Relaxed structures from a DFT study of H at the Σ5 (310)[001] symmetric tilt grain boundary in fcc Ir

They can include metastable forms and reference structures, such as a clean host or a free molecule. Learned potentials proposed many of the starting structures, and made any amorphous part.

A slab (HIr176), relaxed in r2SCAN with the first 24 atoms held:
177
Lattice="7.69 6.0794 0 -7.69 6.0794 0 0 0 39.18" pbc="T T F"
Ir -0.961 1.838 17.777
Ir -4.806 7.916 17.777
Ir -0.96 7.917 17.777
Ir 2.884 7.917 17.777
Ir -2.883 3.642 18.5
Ir 0.962 3.641 18.5
Ir -2.883 9.721 18.5
Ir 0.962 9.721 18.5
Ir -4.806 5.579 18.999
Ir -0.961 5.579 18.999
Ir 2.884 5.579 18.999
Ir 6.73 5.579 18.999
Ir -0.961 2.539 20.18
Ir 2.884 2.539 20.18
Ir -0.96 8.618 20.18
Ir 2.884 8.618 20.18
Ir -6.728 6.681 20.678
Ir -2.883 6.681 20.678
Ir 0.962 6.681 20.678
Ir 4.807 6.681 20.678
Ir -4.806 4.878 21.401
Ir -0.961 4.878 21.401
Ir 2.884 4.877 21.401
Ir -0.96 10.957 21.401
Ir -2.888 3.672 6.49
Ir 0.957 3.672 6.49
Ir -2.888 9.751 6.49
Ir 0.957 9.751 6.49
Ir -4.81 5.445 7.03
Ir -0.965 5.445 7.03
Ir 2.88 5.445 7.03
Ir 6.725 5.445 7.03
Ir 0.959 1.213 7.559
Ir -2.886 7.293 7.559
Ir 0.959 7.293 7.559
Ir 4.804 7.293 7.559
Ir -0.965 3.026 8.089
Ir 2.88 3.026 8.089
Ir -0.965 9.105 8.089
Ir 2.88 9.105 8.089
Ir -2.885 4.899 8.76
Ir 0.96 4.899 8.76
Ir 4.805 4.899 8.76
Ir 0.96 10.979 8.76
Ir -4.807 6.736 9.355
Ir -0.962 6.736 9.355
Ir 2.883 6.736 9.355
Ir 6.728 6.736 9.355
Ir -2.885 2.439 9.961
Ir 0.96 2.439 9.961
Ir -2.885 8.519 9.961
Ir 0.96 8.519 9.961
Ir -4.807 4.262 10.563
Ir -0.962 4.262 10.563
Ir 2.883 4.262 10.563
Ir -0.962 10.341 10.563
Ir -6.73 6.092 11.167
Ir -2.885 6.092 11.167
Ir 0.96 6.092 11.167
Ir 4.805 6.092 11.167
Ir -0.963 1.833 11.796
Ir -4.808 7.912 11.796
Ir -0.963 7.912 11.796
Ir 2.882 7.912 11.796
Ir -2.885 3.655 12.393
Ir 0.96 3.655 12.393
Ir -2.885 9.735 12.393
Ir 0.96 9.735 12.393
Ir -4.806 5.466 12.984
Ir -0.961 5.466 12.984
Ir 2.884 5.466 12.984
Ir 6.728 5.466 12.984
Ir 0.96 1.23 13.616
Ir -2.885 7.309 13.616
Ir 0.96 7.309 13.616
Ir 4.805 7.309 13.616
Ir -0.962 3.044 14.23
Ir 2.883 3.044 14.23
Ir -0.962 9.123 14.23
Ir 2.883 9.123 14.23
Ir -2.885 4.872 14.827
Ir 0.96 4.872 14.827
Ir 4.805 4.872 14.827
Ir 0.96 10.951 14.826
Ir -4.806 6.685 15.398
Ir -0.961 6.686 15.398
Ir 2.884 6.685 15.398
Ir 6.729 6.686 15.398
Ir -2.884 2.422 16.051
Ir 0.961 2.422 16.051
Ir -2.884 8.502 16.051
Ir 0.961 8.502 16.051
Ir -4.806 4.273 16.672
Ir -0.961 4.273 16.672
Ir 2.884 4.273 16.672
Ir -0.961 10.353 16.672
Ir -6.729 6.066 17.274
Ir -2.884 6.066 17.275
Ir 0.961 6.066 17.275
Ir 4.806 6.066 17.275
Ir -2.884 3.026 21.904
Ir 0.961 3.026 21.904
Ir -2.883 9.106 21.903
Ir 0.962 9.106 21.904
Ir -0.961 1.234 22.507
Ir -4.805 7.312 22.508
Ir -0.961 7.313 22.506
Ir 2.885 7.312 22.506
Ir -6.73 5.462 23.127
Ir -2.883 5.462 23.127
Ir 0.961 5.462 23.128
Ir 4.806 5.462 23.128
Ir -0.961 3.645 23.781
Ir 2.884 3.645 23.781
Ir -0.961 9.725 23.78
Ir 2.883 9.726 23.78
Ir 0.96 1.833 24.352
Ir -2.884 7.912 24.352
Ir 0.96 7.912 24.352
Ir 4.805 7.912 24.353
Ir -4.806 6.085 24.946
Ir -0.961 6.083 24.947
Ir 2.883 6.084 24.948
Ir 6.727 6.084 24.949
Ir -2.886 4.269 25.564
Ir 0.961 4.268 25.563
Ir 4.806 4.269 25.562
Ir 0.96 10.348 25.563
Ir -0.963 2.426 26.196
Ir 2.884 2.425 26.194
Ir -0.961 8.506 26.194
Ir 2.884 8.505 26.196
Ir -6.731 6.695 26.786
Ir -2.883 6.694 26.786
Ir 0.961 6.695 26.784
Ir 4.805 6.694 26.786
Ir -4.808 4.872 27.374
Ir -0.962 4.871 27.381
Ir 2.883 4.874 27.383
Ir -0.962 10.952 27.384
Ir -2.888 3.051 28.015
Ir 0.961 3.052 28.012
Ir -2.885 9.133 28.011
Ir 0.961 9.13 28.015
Ir -0.962 1.22 28.62
Ir -4.809 7.302 28.615
Ir -0.967 7.301 28.609
Ir 2.882 7.303 28.619
Ir -6.72 5.475 29.21
Ir -2.886 5.477 29.215
Ir 0.961 5.48 29.216
Ir 4.806 5.482 29.221
Ir -0.962 3.695 29.817
Ir 2.885 3.698 29.823
Ir -0.962 9.778 29.824
Ir 2.884 9.768 29.839
Ir 0.961 1.853 30.416
Ir -2.888 7.938 30.413
Ir 0.956 7.939 30.423
Ir 4.808 7.94 30.425
Ir -4.808 6.065 31.089
Ir -0.964 6.07 31.08
Ir 2.871 6.07 31.083
Ir 6.729 6.062 31.111
Ir 0.96 4.248 31.618
Ir -2.871 4.266 31.615
Ir 4.804 4.253 31.621
Ir 0.952 10.337 31.618
Ir -0.951 2.412 32.144
Ir 2.88 2.406 32.147
Ir -0.97 8.486 32.148
Ir 2.874 8.497 32.174
Ir -6.725 6.711 32.692
Ir -2.884 6.718 32.688
Ir 0.929 6.687 32.687
Ir 4.796 6.703 32.696
H 3.801 7.903 33.585

A slab (HIr175), relaxed in r2SCAN with the first 24 atoms held:
176
Lattice="7.69 6.0794 0 -7.69 6.0794 0 0 0 39.18" pbc="T T F"
Ir -0.961 1.838 17.777
Ir -4.806 7.916 17.777
Ir -0.96 7.917 17.777
Ir 2.884 7.917 17.777
Ir -2.883 3.642 18.5
Ir 0.962 3.641 18.5
Ir -2.883 9.721 18.5
Ir 0.962 9.721 18.5
Ir -4.806 5.579 18.999
Ir -0.961 5.579 18.999
Ir 2.884 5.579 18.999
Ir 6.73 5.579 18.999
Ir -0.961 2.539 20.18
Ir 2.884 2.539 20.18
Ir -0.96 8.618 20.18
Ir 2.884 8.618 20.18
Ir -6.728 6.681 20.678
Ir -2.883 6.681 20.678
Ir 0.962 6.681 20.678
Ir 4.807 6.681 20.678
Ir -4.806 4.878 21.401
Ir -0.961 4.878 21.401
Ir 2.884 4.877 21.401
Ir -0.96 10.957 21.401
Ir -2.888 3.673 6.49
Ir 0.957 3.673 6.49
Ir -2.888 9.753 6.49
Ir 0.957 9.753 6.49
Ir -4.81 5.446 7.03
Ir -0.965 5.446 7.03
Ir 2.88 5.446 7.03
Ir 6.725 5.446 7.03
Ir 0.958 1.215 7.559
Ir -2.886 7.294 7.559
Ir 0.959 7.294 7.559
Ir 4.803 7.294 7.559
Ir -0.965 3.027 8.089
Ir 2.88 3.027 8.089
Ir -0.965 9.107 8.089
Ir 2.88 9.107 8.089
Ir -2.885 4.901 8.76
Ir 0.96 4.901 8.76
Ir 4.805 4.901 8.76
Ir 0.96 10.98 8.76
Ir -4.807 6.737 9.355
Ir -0.963 6.737 9.356
Ir 2.883 6.737 9.356
Ir 6.728 6.737 9.356
Ir -2.885 2.441 9.961
Ir 0.96 2.441 9.961
Ir -2.885 8.52 9.961
Ir 0.96 8.52 9.961
Ir -4.808 4.263 10.563
Ir -0.963 4.263 10.563
Ir 2.882 4.263 10.563
Ir -0.963 10.343 10.563
Ir -6.73 6.093 11.167
Ir -2.885 6.093 11.167
Ir 0.96 6.093 11.167
Ir 4.805 6.093 11.167
Ir -0.963 1.834 11.796
Ir -4.808 7.914 11.796
Ir -0.963 7.914 11.796
Ir 2.882 7.913 11.796
Ir -2.885 3.656 12.394
Ir 0.96 3.656 12.394
Ir -2.885 9.735 12.394
Ir 0.96 9.736 12.394
Ir -4.807 5.467 12.984
Ir -0.962 5.467 12.984
Ir 2.883 5.467 12.984
Ir 6.728 5.467 12.984
Ir 0.96 1.23 13.616
Ir -2.885 7.31 13.616
Ir 0.96 7.31 13.616
Ir 4.805 7.31 13.616
Ir -0.962 3.045 14.23
Ir 2.883 3.045 14.231
Ir -0.962 9.124 14.23
Ir 2.883 9.124 14.23
Ir -2.885 4.873 14.827
Ir 0.96 4.873 14.827
Ir 4.805 4.873 14.827
Ir 0.96 10.952 14.827
Ir -4.806 6.686 15.398
Ir -0.961 6.686 15.398
Ir 2.884 6.686 15.398
Ir 6.729 6.686 15.398
Ir -2.884 2.423 16.052
Ir 0.961 2.423 16.051
Ir -2.884 8.502 16.052
Ir 0.961 8.502 16.051
Ir -4.806 4.273 16.672
Ir -0.96 4.273 16.672
Ir 2.884 4.273 16.673
Ir -0.961 10.353 16.672
Ir -6.728 6.066 17.274
Ir -2.884 6.066 17.275
Ir 0.961 6.066 17.274
Ir 4.807 6.067 17.276
Ir -2.883 3.026 21.903
Ir 0.961 3.027 21.904
Ir -2.884 9.107 21.907
Ir 0.961 9.106 21.905
Ir -0.964 1.233 22.505
Ir -4.806 7.314 22.506
Ir -0.962 7.313 22.505
Ir 2.887 7.313 22.505
Ir -6.731 5.463 23.126
Ir -2.884 5.463 23.125
Ir 0.962 5.463 23.128
Ir 4.805 5.457 23.138
Ir -0.962 3.647 23.779
Ir 2.882 3.646 23.783
Ir -0.961 9.726 23.781
Ir 2.883 9.726 23.779
Ir 0.959 1.833 24.351
Ir -2.886 7.913 24.35
Ir 0.959 7.912 24.351
Ir 4.804 7.911 24.354
Ir -4.808 6.086 24.946
Ir -0.963 6.086 24.946
Ir 2.882 6.083 24.948
Ir 6.727 6.085 24.947
Ir -2.886 4.27 25.559
Ir 0.957 4.269 25.559
Ir 4.806 4.264 25.586
Ir 0.96 10.349 25.558
Ir -0.962 2.426 26.193
Ir 2.883 2.427 26.195
Ir -0.962 8.507 26.197
Ir 2.881 8.506 26.192
Ir -6.728 6.699 26.782
Ir -2.887 6.699 26.783
Ir 0.955 6.698 26.78
Ir 4.803 6.695 26.779
Ir -4.807 4.875 27.38
Ir -0.968 4.874 27.38
Ir 2.866 4.876 27.402
Ir -0.952 10.955 27.397
Ir 0.966 3.049 28.009
Ir -2.887 3.056 28.006
Ir -2.885 9.132 28.006
Ir 0.957 9.136 28.011
Ir -0.956 1.225 28.613
Ir -4.798 7.3 28.619
Ir -0.974 7.303 28.618
Ir 2.876 7.304 28.611
Ir -6.724 5.482 29.21
Ir -2.887 5.497 29.236
Ir 0.951 5.482 29.209
Ir 4.802 5.484 29.212
Ir -0.964 3.701 29.81
Ir 2.886 3.688 29.826
Ir -0.971 9.768 29.823
Ir 2.883 9.78 29.817
Ir 0.968 1.85 30.411
Ir 0.96 7.945 30.403
Ir 4.802 7.926 30.405
Ir -2.889 7.916 30.482
Ir -4.778 6.096 31.123
Ir -0.99 6.09 31.071
Ir 2.888 6.059 31.08
Ir 6.712 6.057 31.075
Ir -2.872 4.211 31.571
Ir 4.804 4.226 31.625
Ir 0.927 4.267 31.615
Ir 0.97 10.347 31.619
Ir -0.958 2.399 32.129
Ir 2.84 2.447 32.139
Ir -0.932 8.498 32.129
Ir 2.869 8.472 32.138
H -3.794 5.453 32.451
Ir -6.744 6.722 32.677
Ir 0.934 6.711 32.659
Ir 4.803 6.704 32.684

A slab (HIr176), relaxed in r2SCAN with the first 24 atoms held:
177
Lattice="7.69 6.0794 0 -7.69 6.0794 0 0 0 39.18" pbc="T T F"
Ir -0.961 1.838 17.777
Ir -4.806 7.916 17.777
Ir -0.96 7.917 17.777
Ir 2.884 7.917 17.777
Ir -2.883 3.642 18.5
Ir 0.962 3.641 18.5
Ir -2.883 9.721 18.5
Ir 0.962 9.721 18.5
Ir -4.806 5.579 18.999
Ir -0.961 5.579 18.999
Ir 2.884 5.579 18.999
Ir 6.73 5.579 18.999
Ir -0.961 2.539 20.18
Ir 2.884 2.539 20.18
Ir -0.96 8.618 20.18
Ir 2.884 8.618 20.18
Ir -6.728 6.681 20.678
Ir -2.883 6.681 20.678
Ir 0.962 6.681 20.678
Ir 4.807 6.681 20.678
Ir -4.806 4.878 21.401
Ir -0.961 4.878 21.401
Ir 2.884 4.877 21.401
Ir -0.96 10.957 21.401
Ir -2.888 3.672 6.49
Ir 0.957 3.672 6.49
Ir -2.888 9.751 6.49
Ir 0.957 9.751 6.49
Ir -4.81 5.445 7.029
Ir -0.965 5.445 7.029
Ir 2.88 5.445 7.029
Ir 6.725 5.445 7.029
Ir 0.959 1.214 7.559
Ir -2.886 7.293 7.559
Ir 0.959 7.293 7.559
Ir 4.804 7.293 7.559
Ir -0.965 3.026 8.088
Ir 2.88 3.026 8.088
Ir -0.965 9.105 8.088
Ir 2.88 9.105 8.088
Ir -2.885 4.899 8.759
Ir 0.96 4.899 8.759
Ir 4.805 4.899 8.759
Ir 0.96 10.979 8.759
Ir -4.807 6.736 9.355
Ir -0.962 6.736 9.355
Ir 2.883 6.736 9.355
Ir 6.728 6.736 9.355
Ir -2.885 2.439 9.96
Ir 0.96 2.439 9.961
Ir -2.885 8.519 9.96
Ir 0.96 8.519 9.96
Ir -4.807 4.262 10.563
Ir -0.962 4.262 10.563
Ir 2.883 4.262 10.563
Ir -0.962 10.341 10.563
Ir -6.73 6.092 11.166
Ir -2.885 6.092 11.166
Ir 0.96 6.092 11.166
Ir 4.805 6.092 11.166
Ir -0.963 1.833 11.796
Ir -4.808 7.913 11.796
Ir -0.963 7.912 11.796
Ir 2.882 7.912 11.796
Ir -2.885 3.655 12.393
Ir 0.96 3.655 12.393
Ir -2.885 9.735 12.393
Ir 0.96 9.735 12.393
Ir -4.806 5.466 12.983
Ir -0.961 5.466 12.983
Ir 2.884 5.466 12.983
Ir 6.728 5.466 12.983
Ir 0.96 1.23 13.616
Ir -2.885 7.309 13.616
Ir 0.96 7.309 13.616
Ir 4.805 7.309 13.616
Ir -0.962 3.044 14.23
Ir 2.883 3.044 14.23
Ir -0.962 9.123 14.23
Ir 2.883 9.123 14.23
Ir -2.885 4.872 14.826
Ir 0.96 4.872 14.826
Ir 4.805 4.872 14.826
Ir 0.96 10.951 14.826
Ir -4.806 6.686 15.398
Ir -0.961 6.686 15.398
Ir 2.884 6.686 15.398
Ir 6.729 6.685 15.398
Ir -2.884 2.422 16.051
Ir 0.961 2.422 16.051
Ir -2.884 8.502 16.051
Ir 0.961 8.502 16.051
Ir -4.805 4.273 16.672
Ir -0.961 4.273 16.672
Ir 2.884 4.273 16.672
Ir -0.961 10.352 16.672
Ir -6.729 6.066 17.274
Ir -2.884 6.066 17.275
Ir 0.961 6.066 17.275
Ir 4.806 6.066 17.275
Ir -2.884 3.027 21.904
Ir 0.961 3.027 21.904
Ir -2.883 9.106 21.904
Ir 0.961 9.105 21.906
Ir -0.961 1.233 22.506
Ir -4.805 7.313 22.506
Ir -0.961 7.313 22.506
Ir 2.885 7.313 22.506
Ir -6.729 5.462 23.127
Ir -2.884 5.461 23.128
Ir 0.961 5.461 23.128
Ir 4.806 5.462 23.127
Ir -0.961 3.646 23.781
Ir 2.884 3.646 23.781
Ir -0.962 9.726 23.78
Ir 2.884 9.725 23.781
Ir 0.96 1.832 24.352
Ir -2.885 7.911 24.351
Ir 0.96 7.911 24.354
Ir 4.806 7.912 24.352
Ir -4.807 6.084 24.948
Ir -0.961 6.083 24.949
Ir 2.884 6.084 24.948
Ir 6.729 6.084 24.948
Ir -2.884 4.269 25.563
Ir 0.961 4.268 25.564
Ir 4.805 4.27 25.562
Ir 0.96 10.35 25.562
Ir -0.961 2.425 26.197
Ir 2.883 2.426 26.195
Ir -0.963 8.506 26.194
Ir 2.886 8.506 26.196
Ir -6.729 6.695 26.785
Ir -2.886 6.694 26.784
Ir 0.962 6.696 26.78
Ir 4.804 6.694 26.786
Ir -4.807 4.873 27.381
Ir -0.96 4.872 27.385
Ir 2.881 4.872 27.385
Ir -0.963 10.954 27.381
Ir -2.882 3.052 28.014
Ir 0.96 3.053 28.018
Ir -2.885 9.132 28.009
Ir 0.96 9.133 28.01
Ir -0.962 1.222 28.621
Ir -4.808 7.303 28.616
Ir -0.963 7.304 28.61
Ir 2.878 7.299 28.614
Ir -6.73 5.48 29.217
Ir -2.881 5.48 29.214
Ir 0.956 5.478 29.219
Ir 4.804 5.48 29.219
Ir -0.962 3.694 29.827
Ir 2.882 3.695 29.826
Ir -0.962 9.773 29.817
Ir 2.884 9.773 29.818
Ir 0.96 1.855 30.426
Ir -2.883 7.94 30.415
Ir 0.959 7.939 30.416
Ir 4.801 7.941 30.419
Ir -4.803 6.062 31.084
Ir -0.966 6.078 31.077
Ir 2.874 6.065 31.095
Ir 6.726 6.058 31.092
Ir -2.895 4.258 31.613
Ir 4.805 4.255 31.619
Ir 0.96 10.331 31.616
Ir 0.974 4.263 31.663
Ir 2.895 2.394 32.149
Ir -0.965 8.49 32.148
Ir 2.881 8.487 32.146
Ir -0.976 2.391 32.176
Ir -6.718 6.681 32.688
Ir -2.884 6.712 32.688
Ir 0.954 6.736 32.693
Ir 4.798 6.705 32.687
H 0.04 3.62 33.01

A slab (HIr176), relaxed in r2SCAN with the first 24 atoms held:
177
Lattice="7.69 6.0794 0 -7.69 6.0794 0 0 0 39.18" pbc="T T F"
Ir -0.961 1.838 17.777
Ir -4.806 7.916 17.777
Ir -0.96 7.917 17.777
Ir 2.884 7.917 17.777
Ir -2.883 3.642 18.5
Ir 0.962 3.641 18.5
Ir -2.883 9.721 18.5
Ir 0.962 9.721 18.5
Ir -4.806 5.579 18.999
Ir -0.961 5.579 18.999
Ir 2.884 5.579 18.999
Ir 6.73 5.579 18.999
Ir -0.961 2.539 20.18
Ir 2.884 2.539 20.18
Ir -0.96 8.618 20.18
Ir 2.884 8.618 20.18
Ir -6.728 6.681 20.678
Ir -2.883 6.681 20.678
Ir 0.962 6.681 20.678
Ir 4.807 6.681 20.678
Ir -4.806 4.878 21.401
Ir -0.961 4.878 21.401
Ir 2.884 4.877 21.401
Ir -0.96 10.957 21.401
H 4.739 4.555 5.132
Ir -2.888 3.679 6.489
Ir 0.951 3.663 6.491
Ir 0.962 9.744 6.49
Ir -2.89 9.755 6.463
Ir -4.809 5.446 7.031
Ir -0.966 5.447 7.03
Ir 2.875 5.453 7.031
Ir 6.731 5.454 7.031
Ir 0.962 1.216 7.558
Ir -2.887 7.291 7.558
Ir 0.956 7.296 7.558
Ir 4.805 7.309 7.564
Ir -0.965 3.03 8.091
Ir 2.879 3.032 8.084
Ir -0.964 9.114 8.082
Ir 2.881 9.108 8.09
Ir -2.885 4.898 8.764
Ir 0.964 4.901 8.757
Ir 4.806 4.914 8.762
Ir 0.955 10.98 8.758
Ir 2.883 6.736 9.35
Ir -4.806 6.739 9.354
Ir -0.963 6.739 9.353
Ir 6.728 6.738 9.352
Ir -2.885 2.445 9.966
Ir 0.962 2.442 9.963
Ir -2.884 8.525 9.957
Ir 0.96 8.521 9.964
Ir -4.809 4.265 10.563
Ir -0.961 4.265 10.563
Ir 2.883 4.265 10.562
Ir -0.963 10.345 10.563
Ir -6.73 6.094 11.165
Ir -2.885 6.094 11.165
Ir 0.96 6.094 11.165
Ir 4.805 6.095 11.164
Ir -0.96 1.837 11.796
Ir -4.807 7.915 11.795
Ir -0.964 7.915 11.794
Ir 2.879 7.916 11.796
Ir -2.885 3.657 12.394
Ir 0.961 3.658 12.394
Ir -2.885 9.736 12.393
Ir 0.959 9.737 12.394
Ir -4.807 5.467 12.983
Ir -0.961 5.467 12.983
Ir 2.884 5.468 12.983
Ir 6.728 5.468 12.983
Ir 0.961 1.231 13.614
Ir -2.885 7.31 13.616
Ir 0.959 7.31 13.615
Ir 4.805 7.309 13.61
Ir -0.963 3.046 14.231
Ir 2.884 3.046 14.23
Ir -0.962 9.125 14.23
Ir 2.884 9.125 14.231
Ir -2.885 4.874 14.827
Ir 0.96 4.873 14.826
Ir 4.805 4.874 14.825
Ir 0.96 10.953 14.826
Ir -4.807 6.687 15.397
Ir -0.961 6.687 15.398
Ir 2.884 6.687 15.397
Ir 6.729 6.687 15.397
Ir -2.884 2.423 16.051
Ir 0.961 2.423 16.051
Ir -2.884 8.502 16.051
Ir 0.961 8.503 16.051
Ir -4.805 4.273 16.671
Ir -0.961 4.274 16.671
Ir 2.884 4.274 16.672
Ir -0.961 10.353 16.672
Ir -6.728 6.067 17.274
Ir -2.884 6.067 17.276
Ir 0.961 6.067 17.274
Ir 4.806 6.067 17.275
Ir -2.884 3.027 21.904
Ir 0.961 3.026 21.904
Ir -2.883 9.106 21.904
Ir 0.961 9.106 21.904
Ir -0.961 1.233 22.506
Ir -4.806 7.313 22.507
Ir -0.96 7.313 22.507
Ir 2.885 7.313 22.506
Ir -6.729 5.462 23.127
Ir -2.884 5.462 23.127
Ir 0.961 5.462 23.127
Ir 4.806 5.462 23.127
Ir -0.961 3.646 23.781
Ir 2.884 3.646 23.781
Ir -0.961 9.725 23.781
Ir 2.884 9.725 23.781
Ir 0.96 1.832 24.352
Ir -2.885 7.912 24.352
Ir 0.96 7.912 24.352
Ir 4.805 7.912 24.352
Ir -4.807 6.084 24.948
Ir -0.962 6.084 24.948
Ir 2.883 6.084 24.948
Ir 6.728 6.084 24.948
Ir -2.884 4.269 25.563
Ir 0.96 4.269 25.563
Ir 4.805 4.269 25.563
Ir 0.96 10.349 25.563
Ir -0.961 2.426 26.195
Ir 2.884 2.426 26.195
Ir -0.961 8.505 26.195
Ir 2.884 8.505 26.195
Ir -6.73 6.695 26.785
Ir -2.885 6.695 26.785
Ir 0.96 6.695 26.785
Ir 4.805 6.695 26.785
Ir -4.808 4.872 27.383
Ir -0.963 4.872 27.383
Ir 2.882 4.872 27.383
Ir -0.963 10.952 27.383
Ir -2.885 3.052 28.012
Ir 0.96 3.052 28.012
Ir -2.885 9.131 28.012
Ir 0.96 9.131 28.012
Ir -0.962 1.222 28.615
Ir -4.807 7.301 28.615
Ir -0.962 7.301 28.615
Ir 2.883 7.301 28.615
Ir -6.729 5.479 29.218
Ir -2.884 5.479 29.218
Ir 0.96 5.479 29.218
Ir 4.806 5.479 29.218
Ir -0.962 3.696 29.823
Ir 2.883 3.696 29.823
Ir -0.962 9.775 29.823
Ir 2.883 9.775 29.823
Ir 0.96 1.859 30.419
Ir -2.885 7.939 30.419
Ir 0.96 7.939 30.419
Ir 4.805 7.939 30.419
Ir -4.809 6.065 31.09
Ir -0.964 6.065 31.09
Ir 2.881 6.065 31.09
Ir 6.726 6.065 31.09
Ir -2.886 4.253 31.62
Ir 0.959 4.253 31.62
Ir 4.804 4.253 31.62
Ir 0.959 10.332 31.62
Ir -0.964 2.405 32.149
Ir 2.881 2.405 32.149
Ir -0.964 8.484 32.149
Ir 2.88 8.484 32.149
Ir -6.732 6.711 32.688
Ir -2.887 6.711 32.688
Ir 0.957 6.711 32.688
Ir 4.803 6.711 32.688

A slab (HIr176), relaxed in r2SCAN with the first 24 atoms held:
177
Lattice="7.69 6.0794 0 -7.69 6.0794 0 0 0 39.18" pbc="T T F"
Ir -0.961 1.838 17.777
Ir -4.806 7.916 17.777
Ir -0.96 7.917 17.777
Ir 2.884 7.917 17.777
Ir -2.883 3.642 18.5
Ir 0.962 3.641 18.5
Ir -2.883 9.721 18.5
Ir 0.962 9.721 18.5
Ir -4.806 5.579 18.999
Ir -0.961 5.579 18.999
Ir 2.884 5.579 18.999
Ir 6.73 5.579 18.999
Ir -0.961 2.539 20.18
Ir 2.884 2.539 20.18
Ir -0.96 8.618 20.18
Ir 2.884 8.618 20.18
Ir -6.728 6.681 20.678
Ir -2.883 6.681 20.678
Ir 0.962 6.681 20.678
Ir 4.807 6.681 20.678
Ir -4.806 4.878 21.401
Ir -0.961 4.878 21.401
Ir 2.884 4.877 21.401
Ir -0.96 10.957 21.401
H 2.876 5.635 5.419
Ir 0.931 3.648 6.487
Ir -2.885 3.675 6.49
Ir -2.861 9.726 6.487
Ir 0.956 9.755 6.489
Ir -4.809 5.445 7.032
Ir -0.976 5.445 7.03
Ir 2.881 5.445 7
Ir 6.737 5.446 7.03
Ir 0.962 1.21 7.559
Ir -2.889 7.29 7.558
Ir 0.951 7.299 7.561
Ir 4.812 7.299 7.56
Ir -0.961 3.03 8.098
Ir 2.88 3.022 8.078
Ir -0.966 9.109 8.097
Ir 2.88 9.105 8.088
Ir 0.953 4.901 8.745
Ir 4.812 4.901 8.745
Ir -2.889 4.895 8.765
Ir 0.964 10.974 8.764
Ir 2.882 6.731 9.345
Ir -4.807 6.734 9.357
Ir -0.962 6.735 9.355
Ir 6.727 6.735 9.355
Ir -2.888 2.434 9.96
Ir 0.961 2.439 9.96
Ir -2.885 8.519 9.96
Ir 0.964 8.513 9.96
Ir -4.807 4.26 10.565
Ir -0.967 4.26 10.571
Ir 2.883 4.262 10.554
Ir -0.957 10.34 10.57
Ir -6.73 6.092 11.168
Ir -2.886 6.092 11.168
Ir 0.961 6.089 11.163
Ir 4.803 6.089 11.163
Ir -0.963 1.831 11.795
Ir -4.808 7.914 11.795
Ir -0.963 7.91 11.795
Ir 2.882 7.912 11.809
Ir -2.882 3.655 12.391
Ir 0.961 3.655 12.392
Ir -2.886 9.734 12.392
Ir 0.957 9.734 12.391
Ir -4.807 5.465 12.985
Ir -0.96 5.466 12.986
Ir 2.883 5.465 12.98
Ir 6.727 5.466 12.986
Ir 0.96 1.229 13.616
Ir -2.884 7.308 13.616
Ir 0.96 7.307 13.615
Ir 4.806 7.307 13.616
Ir -0.961 3.043 14.23
Ir 2.883 3.043 14.23
Ir -0.963 9.123 14.23
Ir 2.883 9.124 14.228
Ir -2.884 4.872 14.827
Ir 0.96 4.872 14.826
Ir 4.805 4.872 14.826
Ir 0.96 10.951 14.827
Ir -4.806 6.685 15.398
Ir -0.962 6.685 15.399
Ir 2.884 6.685 15.398
Ir 6.729 6.685 15.398
Ir -2.883 2.422 16.052
Ir 0.961 2.423 16.051
Ir -2.884 8.502 16.051
Ir 0.96 8.501 16.051
Ir -4.805 4.271 16.669
Ir -0.961 4.273 16.672
Ir 2.884 4.272 16.672
Ir -0.961 10.353 16.672
Ir -6.728 6.065 17.274
Ir -2.884 6.065 17.275
Ir 0.961 6.066 17.275
Ir 4.807 6.066 17.275
Ir -2.884 3.026 21.904
Ir 0.961 3.027 21.904
Ir -2.883 9.106 21.904
Ir 0.961 9.106 21.904
Ir -0.961 1.233 22.507
Ir -4.806 7.313 22.507
Ir -0.961 7.313 22.507
Ir 2.884 7.313 22.506
Ir -6.729 5.462 23.127
Ir -2.884 5.462 23.127
Ir 0.961 5.462 23.127
Ir 4.806 5.462 23.127
Ir -0.961 3.646 23.781
Ir 2.884 3.646 23.781
Ir -0.961 9.725 23.781
Ir 2.884 9.725 23.781
Ir 0.96 1.832 24.352
Ir -2.885 7.912 24.352
Ir 0.96 7.912 24.352
Ir 4.805 7.912 24.352
Ir -4.807 6.084 24.948
Ir -0.962 6.084 24.948
Ir 2.883 6.084 24.948
Ir 6.728 6.084 24.948
Ir -2.885 4.269 25.563
Ir 0.96 4.269 25.563
Ir 4.805 4.269 25.563
Ir 0.96 10.349 25.563
Ir -0.961 2.426 26.195
Ir 2.884 2.426 26.195
Ir -0.961 8.506 26.195
Ir 2.884 8.506 26.195
Ir -6.73 6.695 26.785
Ir -2.885 6.695 26.785
Ir 0.96 6.695 26.785
Ir 4.805 6.695 26.785
Ir -4.808 4.873 27.383
Ir -0.963 4.873 27.383
Ir 2.882 4.873 27.383
Ir -0.963 10.952 27.383
Ir -2.885 3.052 28.012
Ir 0.96 3.052 28.012
Ir -2.885 9.132 28.012
Ir 0.96 9.132 28.012
Ir -0.962 1.222 28.615
Ir -4.807 7.302 28.615
Ir -0.962 7.302 28.615
Ir 2.883 7.302 28.615
Ir -6.73 5.479 29.218
Ir -2.885 5.479 29.218
Ir 0.96 5.479 29.218
Ir 4.805 5.479 29.218
Ir -0.962 3.696 29.823
Ir 2.883 3.696 29.823
Ir -0.962 9.776 29.823
Ir 2.883 9.776 29.823
Ir 0.96 1.86 30.419
Ir -2.885 7.939 30.419
Ir 0.96 7.939 30.419
Ir 4.805 7.939 30.419
Ir -4.81 6.066 31.09
Ir -0.965 6.066 31.09
Ir 2.88 6.066 31.09
Ir 6.725 6.066 31.09
Ir -2.886 4.253 31.62
Ir 0.959 4.253 31.62
Ir 4.804 4.253 31.62
Ir 0.959 10.333 31.62
Ir -0.965 2.405 32.149
Ir 2.88 2.405 32.149
Ir -0.965 8.485 32.149
Ir 2.88 8.485 32.149
Ir -6.733 6.712 32.689
Ir -2.888 6.712 32.689
Ir 0.957 6.712 32.689
Ir 4.802 6.712 32.689
